Relaxed structures: Pmn21 Cu2MgSiS4(010) on P21/c Ba2Bi2O5(100)

1 cell of Cu2MgSiS4(010) on 1 of Ba2Bi2O5(100), with [001] along [001]; the film is strained by +0.5% and −1.4% in the plane and +0.4% along its normal. The learned potential PET-MAD placed the film on the substrate, for up to three pairs of terminations. DFT then relaxed up to 6 Å on each side of the interface, with the rest of the substrate held and the rest of the film rigid, and the same atoms of each slab alone.

The interface (12 Ba, 12 Bi, 12 Cu, 6 Mg, 30 O, 24 S and 6 Si atoms), relaxed in r2SCAN+rVV10:
102
Lattice="6.07 0 0 0 7.5427 0 0 0 53.76" pbc="T T F"
O 1.804 7.068 6.835
Bi 3.827 6.725 7.239
Bi 0.98 4.936 7.389
O 2.829 5.273 8.503
O 3.885 0.668 8.656
O 0.858 3.203 8.669
O 5.747 5.824 8.752
Ba 1.096 0.698 9.026
Ba 4.251 3.17 9.162
Ba 1.201 4.37 11.012
Ba 4.249 6.971 10.978
O 5.733 1.786 11.392
O 2.713 2.034 11.43
O 4.399 4.449 11.437
O 1.421 6.91 11.383
Bi 1.514 0.923 12.745
Bi 4.549 2.849 12.745
O 3.368 0 13.662
O 0.333 3.771 13.662
Bi 2.187 4.694 14.579
Bi 5.221 6.62 14.579
O 5.338 0.665 15.901
O 2.303 3.107 15.901
O 4.019 5.541 15.92
O 0.984 5.773 15.92
Ba 2.496 0.582 16.306
Ba 5.531 3.19 16.306
Ba 2.555 4.353 18.231
Ba 5.59 6.961 18.231
O 1.033 1.77 18.618
O 4.068 2.001 18.618
O 5.784 4.436 18.636
O 2.748 6.878 18.636
Bi 2.865 0.923 19.959
Bi 5.9 2.849 19.959
O 4.719 0 20.876
O 1.684 3.771 20.876
Bi 3.538 4.694 21.792
Bi 0.503 6.62 21.792
O 0.621 0.656 23.133
O 3.652 3.132 23.142
O 5.372 5.54 23.113
O 2.327 5.782 23.106
Ba 3.797 0.585 23.472
Ba 0.823 3.206 23.527
Ba 3.925 4.468 25.467
Ba 0.765 7.016 25.476
O 4.136 6.988 25.747
O 1.03 4.495 25.805
O 2.247 1.76 25.916
O 5.414 1.987 26.076
Bi 3.891 0.989 27.194
Bi 1.023 3.005 27.242
O 3.389 3.502 27.806
S 5.088 5.715 29.027
Si 4.037 3.808 29.271
S 5.138 2.077 29.78
Cu 0.955 5.878 30.117
Cu 1.203 2.156 30.371
S 2.284 4.089 30.512
S 2.112 0.149 30.877
Mg 4.393 6.539 31.328
S 5.195 4.438 32.512
Mg 1.455 4.208 32.942
Si 1.474 0.414 32.962
S 5.435 0.567 33.008
Cu 4.588 2.602 33.76
S 2.323 2.14 33.924
Cu 4.585 6.116 33.938
S 2.304 6.276 33.987
S 5.356 2.55 36.03
S 5.354 5.999 36.03
Cu 1.546 2.344 36.144
Cu 1.54 6.204 36.142
S 2.489 4.275 36.949
Si 4.62 4.274 37.056
Mg 4.661 0.503 37.201
S 2.219 0.502 37.316
S 5.255 4.274 39.099
Mg 1.627 4.273 39.214
Si 1.585 0.502 39.358
S 5.524 0.503 39.464
Cu 4.578 2.431 40.272
Cu 4.58 6.117 40.272
S 2.321 2.225 40.386
S 2.321 6.322 40.384
S 5.371 2.544 42.424
S 5.371 6.009 42.425
Cu 1.565 2.33 42.568
Cu 1.563 6.221 42.57
S 2.493 4.274 43.33
Si 4.62 4.276 43.425
Mg 4.668 0.505 43.625
S 2.215 0.506 43.755
S 5.291 4.27 45.463
Mg 1.702 4.273 45.644
Si 1.594 0.503 45.835
S 5.508 0.501 45.941
Cu 4.329 2.383 46.138
Cu 4.326 6.158 46.131
S 2.261 2.229 46.878
S 2.259 6.318 46.879

The strained slab of Pmn21 Cu2MgSiS4(010) alone (12 Cu, 6 Mg, 24 S and 6 Si atoms), relaxed in r2SCAN+rVV10:
48
Lattice="6.07 0 0 0 7.5427 0 0 0 30.72" pbc="T T F"
S 5.288 2.574 6.688
S 5.288 6.033 6.688
Cu 1.302 2.43 7.401
Cu 1.302 6.176 7.401
S 2.465 4.303 7.631
Si 4.63 4.304 7.737
Mg 4.722 0.532 7.913
S 2.242 0.531 8.086
S 5.228 4.304 9.815
Mg 1.615 4.304 9.944
Si 1.58 0.533 10.135
S 5.52 0.533 10.216
Cu 4.585 2.462 11.003
Cu 4.585 6.146 11.003
S 2.325 2.263 11.137
S 2.324 6.345 11.137
S 5.35 2.579 13.182
S 5.348 6.028 13.183
Cu 1.54 2.373 13.297
Cu 1.534 6.233 13.295
S 2.483 4.304 14.102
Si 4.613 4.303 14.209
Mg 4.655 0.533 14.354
S 2.213 0.531 14.469
S 5.248 4.303 16.252
Mg 1.621 4.302 16.367
Si 1.578 0.532 16.511
S 5.518 0.532 16.617
Cu 4.571 2.46 17.425
Cu 4.574 6.146 17.424
S 2.314 2.254 17.539
S 2.314 6.351 17.537
S 5.365 2.573 19.577
S 5.364 6.038 19.577
Cu 1.558 2.359 19.721
Cu 1.557 6.25 19.722
S 2.487 4.304 20.483
Si 4.614 4.305 20.577
Mg 4.662 0.534 20.778
S 2.208 0.535 20.908
S 5.285 4.3 22.616
Mg 1.696 4.302 22.797
Si 1.588 0.532 22.988
S 5.502 0.53 23.094
Cu 4.323 2.412 23.291
Cu 4.32 6.187 23.284
S 2.255 2.258 24.031
S 2.253 6.347 24.031
